Relaxed structures from a DFT study of a free-standing 0.75 nm thick (101) film of CuAl2 (I4/mcm); 12 atomic layers, both faces Al-terminated and cut 0.34 Å above the next Cu layer

They can include metastable forms, forms that only their symmetry keeps from distorting, and reference structures, such as a clean host or a free molecule. Many lattices were held, and may come from another functional.

A film (8 Al and 4 Cu atoms), relaxed in PBEsol:
12
Lattice="4.8699 0 0 1.1798 4.7248 0 0 0 21.3" pbc="T T F"
Al 1.802 3.634 7.553
Cu 4.192 3.296 7.82
Al 2.993 1.095 8.202
Al 0.627 1.719 9.353
Cu 5.445 4.245 9.709
Al 3.014 3.586 10.077
Al 3.036 1.139 11.223
Cu 0.604 0.48 11.591
Al 5.423 3.006 11.947
Al 3.057 3.63 13.098
Cu 1.857 1.429 13.48
Al 4.248 1.091 13.747

A film (8 Al and 4 Cu atoms), relaxed in r2SCAN:
12
Lattice="4.8699 0 0 1.1798 4.7248 0 0 0 21.3" pbc="T T F"
Al 1.78 3.506 7.557
Cu 4.182 3.288 7.816
Al 2.984 1.083 8.25
Al 0.607 1.72 9.382
Cu 5.449 4.244 9.7
Al 3.009 3.595 10.064
Al 3.041 1.129 11.236
Cu 0.6 0.481 11.6
Al 5.443 3.005 11.918
Al 3.066 3.642 13.05
Cu 1.867 1.437 13.484
Al 4.27 1.219 13.743
